Relaxed structures from a DFT study of an adatom of Pt on free-standing monolayer h-BN

They can include metastable forms and reference structures, such as a clean host or a free molecule. Learned potentials proposed many of the starting structures, and made any amorphous part.

A slab (B81N81Pt, charge +1, net moment 3 μB), relaxed in r2SCAN+rVV10:
163
Lattice="22.4948 0 0 -11.2474 19.4811 0 0 0 16" pbc="T T F"
B 0 0.035 6.991
B 5.013 0.005 7.048
B 7.505 0.003 7.047
B 10 0.002 7.047
B 12.495 0.002 7.047
B 14.99 0.003 7.047
B 17.482 0.005 7.047
B 19.965 0.018 7.049
N 2.503 1.445 7.047
N 9.999 1.444 7.049
N 12.497 1.444 7.05
N 19.993 1.445 7.044
N 0 1.452 6.987
B -1.257 2.179 7.018
B 1.257 2.179 7.019
B 3.761 2.174 7.048
B 18.734 2.174 7.048
N -1.251 3.609 7.025
N 1.252 3.609 7.026
N 3.752 3.609 7.044
N 18.743 3.609 7.044
B -2.505 4.335 7.037
B 0 4.336 7.025
B 2.505 4.336 7.037
B 5.005 4.334 7.047
B 17.49 4.333 7.047
N -2.501 5.772 7.038
N 0 5.771 7.031
N 2.501 5.772 7.038
N 5.001 5.773 7.045
N 7.5 5.772 7.049
N 14.996 5.772 7.05
N 17.495 5.773 7.046
B -3.752 6.496 7.042
B -1.251 6.496 7.035
B 1.251 6.496 7.035
B 3.752 6.496 7.041
B 6.252 6.494 7.046
B 8.75 6.493 7.049
B 13.746 6.493 7.05
B 16.244 6.494 7.047
N -3.75 7.936 7.042
N -1.25 7.936 7.037
N 1.25 7.936 7.037
N 3.75 7.936 7.041
N 6.25 7.936 7.045
N 8.749 7.935 7.048
N 13.747 7.936 7.049
N 16.246 7.936 7.046
B -5 8.657 7.043
B -2.5 8.659 7.039
B 0 8.659 7.037
B 2.501 8.659 7.039
B 5 8.657 7.042
B 7.499 8.655 7.046
B 9.998 8.653 7.049
B 12.497 8.653 7.05
B 14.996 8.655 7.047
N -4.999 10.1 7.041
N -2.5 10.101 7.039
N 0 10.101 7.038
N 2.5 10.101 7.038
N 5 10.1 7.04
N 7.499 10.099 7.043
N 9.998 10.099 7.049
N 12.497 10.099 7.049
N 14.996 10.099 7.045
B -6.248 10.819 7.042
B -3.749 10.822 7.039
B -1.25 10.823 7.038
B 1.25 10.823 7.038
B 3.749 10.822 7.038
B 6.248 10.819 7.04
B 8.747 10.815 7.044
B 11.248 10.813 7.05
B 13.748 10.815 7.046
N -6.249 12.264 7.038
N -3.75 12.266 7.037
N -1.25 12.266 7.038
N 1.25 12.266 7.038
N 3.75 12.266 7.036
N 6.249 12.264 7.036
N 8.748 12.262 7.04
N 13.747 12.263 7.042
B -7.495 12.979 7.036
B -4.997 12.985 7.035
B -2.498 12.987 7.037
B 0 12.987 7.038
B 2.499 12.987 7.036
B 4.997 12.985 7.033
B 7.496 12.979 7.033
B 9.995 12.972 7.044
B 12.5 12.972 7.046
N -7.498 14.428 7.026
N -4.999 14.431 7.031
N -2.5 14.431 7.037
N 0 14.431 7.039
N 2.5 14.431 7.036
N 4.999 14.431 7.028
N 7.498 14.428 7.022
N 9.997 14.427 7.041
N 12.498 14.427 7.043
B -8.739 15.138 7.018
B -6.242 15.148 7.026
B 6.243 15.148 7.022
B 8.739 15.139 7.014
B 11.247 15.116 7.048
B -3.746 15.151 7.035
B -1.248 15.152 7.039
B 1.249 15.152 7.039
B 3.746 15.152 7.034
N -8.74 16.59 6.989
N -6.246 16.596 7.027
N -3.748 16.596 7.038
N -1.249 16.596 7.041
N 1.25 16.596 7.041
N 3.748 16.596 7.037
N 6.246 16.596 7.023
N 8.74 16.59 6.983
N 11.247 16.593 7.023
B -9.967 17.299 6.992
B -7.482 17.315 7.02
B -4.99 17.318 7.037
B -2.495 17.318 7.042
B 0 17.318 7.043
B 2.496 17.318 7.042
B 4.99 17.318 7.035
B 7.483 17.315 7.015
B 9.967 17.299 6.989
N -9.996 18.76 7.028
N -7.495 18.761 7.047
N -4.996 18.761 7.044
N -2.498 18.76 7.045
N 0 18.76 7.046
N 2.498 18.76 7.045
N 4.996 18.761 7.043
N 7.495 18.761 7.043
N 9.997 18.76 7.023
B 2.531 0.018 7.053
N 5.002 1.444 7.053
N 7.5 1.444 7.051
N 14.995 1.444 7.051
N 17.494 1.444 7.053
B 6.257 2.169 7.052
B 8.752 2.167 7.05
B 11.248 2.166 7.05
B 13.743 2.167 7.051
B 16.238 2.169 7.053
N 6.251 3.608 7.051
N 8.749 3.608 7.051
N 11.248 3.608 7.051
N 13.746 3.608 7.052
N 16.244 3.608 7.051
B 7.503 4.331 7.05
B 9.999 4.33 7.051
B 12.496 4.33 7.051
B 14.993 4.331 7.051
N 9.998 5.772 7.051
N 12.497 5.772 7.051
B 11.248 6.492 7.051
N 11.248 7.935 7.05
N 11.248 12.263 7.05
Pt 11.243 18.034 9.017

A slab (B81N81Pt, charge +2), relaxed in HSE06:
163
Lattice="22.4557 0 0 -11.2278 19.4472 0 0 0 16" pbc="T T F"
B 7.489 0.002 6.823
B 9.98 -0.001 6.809
B 12.471 0.002 6.825
N 7.486 1.441 6.82
N 9.98 1.441 6.806
N 12.475 1.441 6.82
B 6.242 2.161 6.834
B 8.733 2.162 6.807
B 11.228 2.162 6.806
B 13.719 2.161 6.832
N 6.239 3.602 6.823
N 8.733 3.602 6.8
N 11.228 3.601 6.798
N 13.722 3.602 6.819
B 4.993 4.325 6.832
B 7.488 4.323 6.804
B 9.98 4.32 6.793
B 12.472 4.323 6.801
B 14.968 4.325 6.826
N 2.497 5.763 6.838
N 4.991 5.762 6.815
N 7.486 5.762 6.796
N 9.98 5.762 6.787
N 12.475 5.762 6.791
N 14.97 5.762 6.808
N 17.464 5.763 6.832
B -3.744 6.485 6.828
B -1.247 6.483 6.838
B 1.249 6.485 6.833
B 3.746 6.485 6.817
B 6.239 6.481 6.801
B 8.732 6.483 6.789
B 11.229 6.483 6.786
B 13.722 6.481 6.794
B 16.215 6.485 6.81
N -3.743 7.922 6.805
N -1.247 7.921 6.811
N 1.248 7.922 6.81
N 3.743 7.923 6.804
N 6.238 7.923 6.796
N 8.733 7.922 6.79
N 11.228 7.922 6.787
N 13.723 7.923 6.788
N 16.218 7.923 6.795
B -4.991 8.642 6.794
B -2.497 8.644 6.8
B 0.002 8.644 6.803
B 2.496 8.642 6.802
B 4.99 8.643 6.799
B 7.487 8.642 6.796
B 9.98 8.64 6.793
B 12.474 8.642 6.79
B 14.971 8.643 6.79
N -4.99 10.083 6.787
N -2.495 10.083 6.787
N 0 10.083 6.791
N 2.495 10.084 6.796
N 4.99 10.083 6.802
N 7.485 10.083 6.808
N 9.98 10.082 6.808
N 12.475 10.083 6.801
N 14.97 10.083 6.792
B -6.239 10.804 6.792
B -3.742 10.804 6.786
B -1.247 10.802 6.786
B 1.247 10.804 6.792
B 3.744 10.804 6.802
B 6.237 10.8 6.813
B 8.731 10.8 6.821
B 11.23 10.8 6.817
B 13.723 10.8 6.804
N -6.238 12.244 6.802
N -3.743 12.245 6.787
N -1.247 12.244 6.785
N 1.248 12.245 6.794
N 3.743 12.244 6.812
N 6.238 12.243 6.835
N 11.228 12.242 6.847
N 13.723 12.243 6.825
B -7.483 12.962 6.823
B -4.99 12.963 6.799
B -2.497 12.966 6.787
B 0.002 12.966 6.791
B 2.495 12.963 6.807
B 4.988 12.962 6.833
N -7.486 14.405 6.847
N -4.991 14.406 6.811
N -2.495 14.406 6.794
N 0.001 14.406 6.797
N 2.496 14.406 6.819
B -6.237 15.125 6.836
B -3.741 15.127 6.805
B -1.247 15.124 6.797
B 1.246 15.127 6.81
B 3.742 15.125 6.845
N -3.743 16.567 6.815
N -1.247 16.566 6.803
N 1.248 16.567 6.819
B -4.987 17.286 6.836
B -2.496 17.287 6.809
B 0.001 17.287 6.811
B 2.492 17.286 6.841
N -4.988 18.727 6.842
N -2.495 18.727 6.812
N 0 18.727 6.813
N 2.493 18.727 6.845
B 4.997 0.003 6.869
B 14.964 0.003 6.872
N 2.498 1.442 6.935
N 4.992 1.441 6.863
N 14.969 1.441 6.863
N 17.463 1.442 6.935
B 3.752 2.166 6.884
B 16.209 2.166 6.883
N -1.247 3.6 6.925
N 1.251 3.604 6.906
N 3.745 3.603 6.862
N 16.216 3.602 6.858
N 18.71 3.604 6.904
B -2.5 4.327 6.893
B 0.005 4.327 6.894
B 2.501 4.326 6.868
B 17.46 4.325 6.863
N -2.496 5.761 6.851
N 0.001 5.761 6.854
N 8.733 12.242 6.851
B 7.485 12.958 6.861
B 9.98 12.954 6.872
B 12.476 12.958 6.854
N 4.991 14.405 6.856
N 7.484 14.401 6.902
N 9.98 14.402 6.926
N 12.477 14.401 6.895
B -8.73 15.118 6.886
B 6.235 15.118 6.895
B 8.728 15.109 6.947
B 11.233 15.109 6.944
N -8.734 16.566 6.921
N -6.238 16.567 6.853
N 3.743 16.567 6.86
N 6.239 16.566 6.927
B -7.478 17.288 6.892
B 4.983 17.288 6.899
N -7.481 18.728 6.906
N 4.986 18.728 6.91
B 2.512 0.004 6.952
B 17.449 0.004 6.954
N 0.005 1.448 7.02
N 19.956 1.448 7.02
B -1.247 2.172 6.99
B 1.259 2.173 6.953
B 18.702 2.173 6.952
N 8.729 16.558 7.018
N 11.232 16.558 7.015
B -9.97 17.28 6.986
B 7.475 17.28 6.99
N -9.972 18.727 7.019
N 7.477 18.727 7.021
B 0.041 0.023 7.093
B 19.92 0.023 7.093
B 9.98 17.239 7.091
N 9.98 18.727 7.204
Pt 9.987 18.719 9.215

A slab (B81N81Pt, charge +1, net moment 1 μB), relaxed in HSE06:
163
Lattice="22.4557 0 0 -11.2278 19.4472 0 0 0 16" pbc="T T F"
B 5.001 0.006 6.842
B 7.491 0.003 6.795
B 9.982 0.002 6.773
B 12.474 0.002 6.775
B 14.965 0.003 6.799
B 17.455 0.006 6.847
N 4.993 1.442 6.821
N 7.487 1.441 6.787
N 9.981 1.441 6.77
N 12.475 1.441 6.771
N 14.969 1.441 6.79
N 17.463 1.442 6.825
B 3.75 2.167 6.827
B 6.243 2.164 6.795
B 8.736 2.162 6.774
B 11.228 2.162 6.767
B 13.72 2.162 6.776
B 16.213 2.164 6.798
B 18.706 2.167 6.83
N -1.248 3.6 6.821
N 1.248 3.6 6.82
N 3.744 3.602 6.802
N 6.239 3.602 6.782
N 8.734 3.601 6.77
N 11.228 3.601 6.766
N 13.722 3.601 6.771
N 16.217 3.602 6.785
N 18.712 3.602 6.805
B -2.498 4.324 6.801
B 0 4.324 6.808
B 2.498 4.324 6.8
B 4.994 4.324 6.785
B 7.488 4.322 6.773
B 9.981 4.321 6.767
B 12.475 4.321 6.768
B 14.968 4.322 6.774
B 17.462 4.324 6.787
N -2.496 5.761 6.782
N 0 5.76 6.785
N 2.496 5.761 6.781
N 4.991 5.762 6.775
N 7.486 5.762 6.771
N 9.981 5.761 6.77
N 12.475 5.761 6.77
N 14.97 5.762 6.772
N 17.465 5.762 6.776
B -3.744 6.483 6.774
B -1.248 6.483 6.777
B 1.248 6.483 6.776
B 3.744 6.483 6.774
B 6.239 6.482 6.773
B 8.733 6.48 6.774
B 11.228 6.479 6.775
B 13.722 6.48 6.774
B 16.217 6.482 6.773
N -3.743 7.922 6.769
N -1.248 7.922 6.766
N 1.248 7.922 6.767
N 3.743 7.923 6.77
N 6.238 7.922 6.776
N 8.733 7.921 6.785
N 11.228 7.921 6.789
N 13.723 7.921 6.784
N 16.218 7.922 6.775
B -4.99 8.642 6.774
B -2.495 8.643 6.766
B 0 8.643 6.764
B 2.495 8.643 6.767
B 4.99 8.642 6.775
B 7.485 8.639 6.787
B 9.98 8.637 6.797
B 12.476 8.637 6.797
B 14.971 8.639 6.786
N -4.991 10.084 6.781
N -2.496 10.084 6.766
N 0 10.084 6.762
N 2.496 10.084 6.768
N 4.991 10.084 6.784
N 7.486 10.082 6.806
N 9.98 10.081 6.824
N 12.475 10.081 6.823
N 14.97 10.082 6.803
B -6.237 10.8 6.8
B -3.742 10.803 6.776
B -1.247 10.804 6.764
B 1.247 10.804 6.765
B 3.742 10.803 6.779
B 6.237 10.8 6.804
B 8.731 10.795 6.831
B 11.228 10.792 6.844
B 13.725 10.795 6.828
N -6.239 12.245 6.82
N -3.744 12.245 6.784
N -1.248 12.245 6.767
N 1.248 12.245 6.768
N 3.744 12.245 6.788
N 6.239 12.245 6.825
B -4.988 12.963 6.807
B -2.494 12.965 6.776
B 0 12.965 6.767
B 2.494 12.965 6.779
B 4.988 12.963 6.812
N -4.991 14.406 6.819
N -2.496 14.406 6.781
N 0 14.406 6.77
N 2.496 14.406 6.784
N 4.991 14.406 6.825
B -3.739 15.127 6.8
B -1.246 15.126 6.774
B 1.247 15.126 6.776
B 3.739 15.126 6.804
N -3.741 16.567 6.802
N -1.247 16.567 6.775
N 1.247 16.567 6.777
N 3.741 16.567 6.807
B -4.981 17.29 6.827
B -2.491 17.288 6.785
B 0 17.288 6.773
B 2.491 17.288 6.789
B 4.981 17.29 6.832
N -4.988 18.728 6.821
N -2.494 18.728 6.783
N 0 18.728 6.772
N 2.494 18.728 6.786
N 4.988 18.728 6.826
B 0 0.014 6.95
B 2.51 0.013 6.907
B 19.946 0.013 6.911
N 0 1.439 6.89
N 2.498 1.443 6.864
N 19.958 1.442 6.867
B -1.252 2.167 6.859
B 1.252 2.167 6.857
N 8.732 12.241 6.868
N 11.228 12.241 6.893
N 13.723 12.241 6.865
B 9.977 12.945 6.91
B 12.479 12.945 6.908
B -7.482 12.958 6.857
B 7.482 12.958 6.861
N -7.487 14.406 6.888
N 7.487 14.406 6.894
B -8.721 15.118 6.948
B -6.23 15.126 6.856
B 6.23 15.126 6.862
N -6.234 16.567 6.863
N 6.234 16.567 6.869
B -7.466 17.293 6.906
B 7.466 17.293 6.912
N -7.482 18.729 6.891
N 7.482 18.729 6.895
N 9.978 14.399 6.979
N 12.478 14.399 6.977
B 8.721 15.118 6.953
B 11.228 15.074 7.045
N -8.726 16.567 6.976
N 8.726 16.567 6.98
B -9.935 17.312 7.044
B 9.935 17.312 7.047
N -9.976 18.732 6.976
N 9.976 18.732 6.979
N 11.228 16.566 7.213
Pt 11.24 16.56 9.238

A slab (B81N81Pt), relaxed in HSE06:
163
Lattice="22.4557 0 0 -11.2278 19.4472 0 0 0 16" pbc="T T F"
B 9.98 0 6.837
N 9.98 1.44 6.837
B 8.733 2.161 6.841
B 11.228 2.161 6.84
N 8.733 3.601 6.837
N 11.228 3.601 6.837
B 7.486 4.322 6.842
B 9.98 4.322 6.834
B 12.475 4.322 6.843
N 4.991 5.763 6.846
N 7.485 5.762 6.836
N 9.98 5.762 6.833
N 12.475 5.762 6.837
N 14.97 5.763 6.849
B 3.743 6.483 6.846
B 6.238 6.482 6.838
B 8.733 6.482 6.835
B 11.228 6.482 6.835
B 13.723 6.482 6.839
B 16.217 6.483 6.849
N -3.743 7.924 6.836
N -1.248 7.924 6.836
N 1.248 7.924 6.835
N 3.743 7.923 6.834
N 6.238 7.923 6.836
N 8.733 7.923 6.839
N 11.228 7.923 6.838
N 13.723 7.923 6.836
N 16.218 7.923 6.835
B -4.99 8.643 6.832
B -2.495 8.644 6.83
B 0 8.644 6.829
B 2.495 8.643 6.831
B 4.99 8.643 6.836
B 7.485 8.643 6.843
B 9.98 8.643 6.846
B 12.475 8.643 6.842
B 14.97 8.643 6.836
N -4.99 10.084 6.827
N -2.495 10.084 6.82
N 0 10.084 6.82
N 2.495 10.084 6.827
N 4.99 10.083 6.842
N 14.971 10.083 6.839
B -6.238 10.804 6.836
B -3.743 10.804 6.823
B -1.248 10.804 6.818
B 1.247 10.804 6.823
B 3.742 10.804 6.838
N -6.237 12.244 6.846
N -3.742 12.244 6.825
N -1.248 12.244 6.817
N 1.247 12.244 6.825
N 3.742 12.244 6.849
B -4.99 12.964 6.839
B -2.495 12.965 6.822
B 0 12.965 6.822
B 2.495 12.964 6.841
N -4.99 14.405 6.85
N -2.495 14.405 6.826
N 0 14.405 6.826
B -3.742 15.125 6.84
B -1.247 15.125 6.826
B 1.247 15.125 6.84
N -3.742 16.566 6.846
N -1.247 16.566 6.83
N 1.247 16.566 6.845
B -2.495 17.286 6.838
B 0 17.286 6.837
N -2.495 18.727 6.84
N 0 18.727 6.839
B 4.993 0 6.898
B 7.486 0 6.854
B 12.474 0 6.853
B 14.968 0 6.898
N 4.992 1.441 6.895
N 7.486 1.441 6.852
N 12.475 1.441 6.851
N 14.969 1.441 6.896
B 3.744 2.162 6.915
B 6.239 2.161 6.867
B 13.722 2.161 6.868
B 16.216 2.162 6.917
N -1.248 3.604 6.938
N 1.249 3.605 6.92
N 3.744 3.602 6.89
N 6.238 3.602 6.857
N 13.722 3.602 6.859
N 16.217 3.602 6.893
N 18.711 3.605 6.922
B -2.496 4.324 6.912
B 0.001 4.324 6.91
B 2.497 4.324 6.889
B 4.991 4.322 6.863
B 14.97 4.322 6.866
B 17.464 4.324 6.893
N -2.495 5.763 6.875
N 0 5.763 6.873
N 2.496 5.764 6.86
N 17.465 5.764 6.864
B -3.743 6.483 6.858
B -1.248 6.483 6.861
B 1.248 6.483 6.855
N 7.485 10.083 6.857
N 9.98 10.083 6.864
N 12.476 10.083 6.854
B 6.237 10.803 6.858
B 8.733 10.803 6.874
B 11.228 10.803 6.872
B 13.723 10.803 6.855
N 6.237 12.243 6.877
N 8.732 12.243 6.902
N 11.228 12.243 6.9
N 13.724 12.243 6.874
B -7.485 12.964 6.869
B 4.99 12.964 6.872
B 7.484 12.962 6.904
B 9.98 12.963 6.924
B 12.476 12.962 6.901
N -7.484 14.404 6.888
N 2.495 14.405 6.85
N 4.989 14.404 6.89
N 7.483 14.402 6.934
N 12.478 14.402 6.932
B -8.731 15.124 6.923
B -6.237 15.125 6.875
B 3.742 15.125 6.876
B 6.236 15.124 6.926
N -8.73 16.565 6.948
N -6.236 16.565 6.887
N 3.741 16.565 6.888
B -7.483 17.286 6.922
B -4.989 17.286 6.868
B 2.494 17.286 6.867
B 4.988 17.286 6.924
N -7.481 18.726 6.929
N -4.988 18.727 6.872
N 2.493 18.727 6.871
N 4.986 18.726 6.93
B 2.502 0 6.977
B 17.459 0 6.978
N 2.498 1.442 6.963
N 17.463 1.442 6.964
N 0.004 1.452 7.034
N 19.956 1.451 7.034
B -1.247 2.166 7.006
B 1.251 2.166 6.972
B 18.709 2.166 6.973
N 9.98 14.402 6.97
B 8.73 15.119 6.982
B 11.231 15.12 6.98
N 6.235 16.565 6.951
N 8.726 16.557 7.042
N 11.235 16.557 7.039
B -9.976 17.284 7.013
B 7.481 17.284 7.015
N -9.969 18.725 7.039
N 7.474 18.725 7.04
B 0.03 0.017 7.16
B 19.931 0.018 7.158
B 9.98 17.252 7.16
N 9.98 18.727 7.171
Pt 9.99 18.739 9.183

A slab (B81N81Pt, charge -1, net moment 1 μB), relaxed in r2SCAN+rVV10:
163
Lattice="22.4948 0 0 -11.2474 19.4811 0 0 0 16" pbc="T T F"
N 9.997 18.759 6.919
B 7.497 -0.002 7.027
B 9.998 -0.001 7.017
B 12.499 -0.002 7.036
N 7.499 1.442 7.023
N 9.998 1.442 7.01
N 12.497 1.442 7.028
B 6.245 2.162 7.037
B 8.747 2.163 7.012
B 11.249 2.163 7.013
B 13.751 2.162 7.042
N 6.249 3.607 7.027
N 8.748 3.607 7.004
N 11.248 3.607 7.003
N 13.747 3.607 7.026
B 4.995 4.327 7.036
B 7.497 4.328 7.011
B 9.998 4.328 6.999
B 12.5 4.328 7.008
B 15.001 4.327 7.033
N -2.499 5.778 7.037
N 0.001 5.778 7.04
N 2.5 5.775 7.036
N 4.999 5.773 7.021
N 7.498 5.772 7.004
N 9.998 5.772 6.995
N 12.498 5.772 6.998
N 14.997 5.773 7.013
N 17.496 5.775 7.029
B -3.748 6.494 7.024
B -1.249 6.494 7.029
B 1.249 6.494 7.03
B 3.748 6.493 7.024
B 6.247 6.493 7.012
B 8.748 6.494 7.001
B 11.248 6.494 6.997
B 13.749 6.493 7.002
B 16.249 6.493 7.014
N -3.749 7.939 7.005
N -1.249 7.94 7.01
N 1.25 7.939 7.015
N 3.749 7.938 7.016
N 6.249 7.937 7.012
N 8.748 7.937 7.007
N 11.248 7.937 7.001
N 13.748 7.937 6.998
N 16.247 7.938 7
B -4.998 8.658 7
B -2.499 8.659 7.003
B 0 8.659 7.009
B 2.499 8.658 7.015
B 4.998 8.659 7.017
B 7.498 8.66 7.017
B 9.998 8.661 7.013
B 12.498 8.66 7.005
B 14.998 8.659 7
N -4.998 10.102 6.995
N -2.499 10.103 6.996
N 0 10.103 7.003
N 2.499 10.102 7.014
N 4.998 10.101 7.025
N 7.498 10.101 7.033
N 9.998 10.101 7.033
N 12.498 10.101 7.019
N 14.998 10.101 7.004
B -6.248 10.823 7.003
B -3.748 10.823 6.996
B -1.249 10.823 6.999
B 1.25 10.823 7.011
B 3.749 10.823 7.026
B 6.248 10.825 7.04
B 8.748 10.827 7.049
B 11.248 10.827 7.041
B 13.748 10.825 7.02
N -6.246 12.264 7.011
N -3.747 12.265 6.998
N -1.249 12.266 7
N 1.249 12.265 7.015
N 3.747 12.264 7.037
N 13.75 12.264 7.038
B -7.497 12.988 7.032
B -4.998 12.987 7.008
B -2.499 12.987 7.001
B 0 12.987 7.01
B 2.499 12.987 7.031
N -7.493 14.427 7.047
N -4.996 14.429 7.017
N -2.498 14.429 7.006
N -0.001 14.429 7.015
N 2.497 14.428 7.04
B -6.248 15.152 7.037
B -3.749 15.151 7.014
B -1.249 15.151 7.012
B 1.25 15.151 7.031
N -6.243 16.592 7.048
N -3.746 16.593 7.02
N -1.249 16.594 7.016
N 1.248 16.593 7.036
B -4.999 17.315 7.037
B -2.499 17.315 7.018
B 0.001 17.315 7.025
N -4.996 18.758 7.041
N -2.498 18.758 7.018
N 0 18.758 7.023
N 2.502 1.444 7.121
N 5 1.442 7.063
N 14.996 1.442 7.071
N 17.495 1.444 7.129
N 0.003 1.458 7.15
B -1.249 2.165 7.132
B 1.241 2.162 7.123
B 3.742 2.16 7.084
B 16.254 2.16 7.089
B 18.755 2.162 7.128
N -1.249 3.617 7.08
N 1.251 3.614 7.082
N 3.75 3.609 7.061
N 16.247 3.609 7.061
N 18.745 3.614 7.083
B -2.498 4.329 7.068
B -0.001 4.329 7.069
B 2.496 4.328 7.061
B 17.5 4.328 7.059
N 6.246 12.264 7.061
N 8.747 12.265 7.079
N 11.249 12.265 7.07
B 4.998 12.988 7.058
B 7.498 12.991 7.086
B 9.998 12.996 7.098
B 12.498 12.991 7.069
N 4.994 14.427 7.074
N 7.493 14.426 7.111
N 9.998 14.428 7.138
N 12.503 14.426 7.094
B -8.747 15.153 7.078
B 3.749 15.151 7.063
B 6.248 15.153 7.101
B 8.746 15.161 7.146
B 11.25 15.161 7.137
N -8.739 16.59 7.089
N 3.744 16.592 7.072
N 6.24 16.59 7.11
B -9.997 17.316 7.138
B -7.499 17.315 7.077
B 2.5 17.315 7.055
B 5 17.315 7.098
N -7.492 18.757 7.088
N 2.497 18.758 7.056
N 4.993 18.757 7.106
B -8.754 19.475 7.127
B -6.251 19.478 7.065
B 3.753 19.478 7.079
B 6.255 19.475 7.14
N 19.994 1.459 7.154
N 8.736 16.585 7.169
N 11.26 16.585 7.161
B 7.498 17.316 7.153
N -9.983 18.754 7.153
N 7.484 18.754 7.166
B 9.998 17.328 7.265
B 8.759 19.476 7.262
B 11.238 19.476 7.256
Pt 10.003 18.766 9.081

A slab (B81N81Pt, charge -1, net moment 1 μB), relaxed in HSE06:
163
Lattice="22.4557 0 0 -11.2278 19.4472 0 0 0 16" pbc="T T F"
N 9.98 18.727 6.922
B 7.484 -0.001 7.036
B 9.98 -0.001 7.029
B 12.477 -0.001 7.036
N 7.486 1.44 7.041
N 9.98 1.44 7.034
N 12.475 1.44 7.041
B 8.732 2.16 7.039
B 11.229 2.16 7.038
N 6.238 3.601 7.049
N 8.733 3.601 7.04
N 11.228 3.601 7.04
N 13.723 3.601 7.049
B 7.483 4.32 7.043
B 9.98 4.321 7.04
B 12.478 4.32 7.043
N -2.495 5.768 7.034
N 0 5.768 7.034
N 2.495 5.765 7.038
N 4.99 5.763 7.04
N 7.485 5.762 7.04
N 9.98 5.762 7.039
N 12.476 5.762 7.04
N 14.971 5.763 7.04
N 17.466 5.765 7.039
B -3.741 6.483 7.03
B -1.247 6.483 7.026
B 1.247 6.483 7.029
B 3.741 6.482 7.034
B 6.236 6.482 7.037
B 8.732 6.483 7.04
B 11.229 6.483 7.04
B 13.725 6.482 7.038
B 16.22 6.482 7.034
N -3.742 7.926 7.015
N -1.247 7.926 7.011
N 1.248 7.926 7.014
N 3.742 7.924 7.023
N 6.237 7.923 7.032
N 8.733 7.923 7.04
N 11.228 7.923 7.04
N 13.723 7.923 7.033
N 16.218 7.924 7.024
B -4.989 8.643 7.016
B -2.495 8.644 7.009
B 0 8.644 7.008
B 2.494 8.643 7.015
B 4.989 8.644 7.026
B 7.485 8.645 7.038
B 9.98 8.646 7.043
B 12.476 8.645 7.038
B 14.971 8.644 7.027
N -4.989 10.084 7.01
N -2.495 10.085 7.001
N 0 10.085 7
N 2.494 10.084 7.008
N 4.989 10.083 7.023
N 7.485 10.084 7.04
N 9.98 10.084 7.049
N 12.476 10.084 7.04
N 14.972 10.083 7.024
B -6.237 10.804 7.017
B -3.742 10.804 7.004
B -1.247 10.804 6.999
B 1.247 10.804 7.003
B 3.742 10.805 7.015
B 6.237 10.806 7.034
B 13.724 10.806 7.035
N -6.235 12.243 7.018
N -3.741 12.244 7.003
N -1.247 12.245 6.997
N 1.246 12.244 7.001
N 3.74 12.243 7.015
N 6.235 12.243 7.038
N 13.726 12.243 7.039
B -7.484 12.966 7.031
B -4.989 12.965 7.012
B -2.495 12.965 7.001
B 0 12.965 7
B 2.495 12.965 7.009
B 4.99 12.966 7.03
N -7.48 14.402 7.036
N -4.987 14.404 7.015
N -2.494 14.404 7.004
N -0.001 14.404 7.003
N 2.492 14.404 7.012
N 4.986 14.402 7.034
B -6.237 15.125 7.029
B -3.742 15.125 7.013
B -1.247 15.125 7.007
B 1.247 15.125 7.011
B 3.742 15.125 7.027
N -6.233 16.564 7.037
N -3.74 16.565 7.019
N -1.247 16.565 7.013
N 1.245 16.565 7.018
N 3.738 16.564 7.035
B -4.99 17.285 7.033
B -2.495 17.286 7.02
B 0 17.286 7.019
B 2.496 17.285 7.031
N -4.987 18.726 7.041
N -2.494 18.726 7.027
N -0.001 18.726 7.026
N 2.493 18.726 7.039
N 2.497 1.441 7.107
N 4.991 1.44 7.064
N 14.97 1.44 7.064
N 17.464 1.441 7.107
N 0.002 1.455 7.134
N 19.959 1.456 7.135
B -1.247 2.161 7.115
B 1.239 2.158 7.11
B 3.736 2.157 7.08
B 6.234 2.159 7.052
B 13.727 2.159 7.051
B 16.225 2.157 7.08
B 18.722 2.158 7.11
N -1.247 3.611 7.066
N 1.248 3.607 7.072
N 3.743 3.602 7.064
N 16.218 3.602 7.064
N 18.712 3.608 7.072
B -2.494 4.322 7.059
B -0.001 4.322 7.058
B 2.491 4.32 7.059
B 4.987 4.319 7.051
B 14.974 4.32 7.051
B 17.469 4.32 7.059
B 8.733 10.808 7.051
B 11.228 10.808 7.052
N 8.732 12.244 7.064
N 11.229 12.244 7.064
B 7.485 12.969 7.059
B 9.98 12.973 7.08
B 12.476 12.969 7.06
N 7.48 14.402 7.072
N 9.98 14.404 7.108
N 12.481 14.402 7.072
B -8.732 15.127 7.059
B 6.237 15.127 7.058
B 8.731 15.134 7.11
B 11.23 15.134 7.11
N -8.724 16.561 7.066
N 6.23 16.561 7.065
N 8.721 16.557 7.135
N 11.24 16.557 7.135
B -9.98 17.286 7.115
B -7.486 17.285 7.06
B 4.991 17.285 7.058
B 7.485 17.286 7.114
N -9.966 18.721 7.134
N -7.479 18.725 7.073
N 4.985 18.724 7.072
N 7.471 18.721 7.134
B -8.739 19.441 7.11
B -6.241 19.445 7.06
B 3.746 19.445 7.059
B 6.244 19.441 7.109
B 9.98 17.297 7.24
B 8.742 19.442 7.239
B 11.219 19.442 7.238
Pt 9.98 18.726 9.078
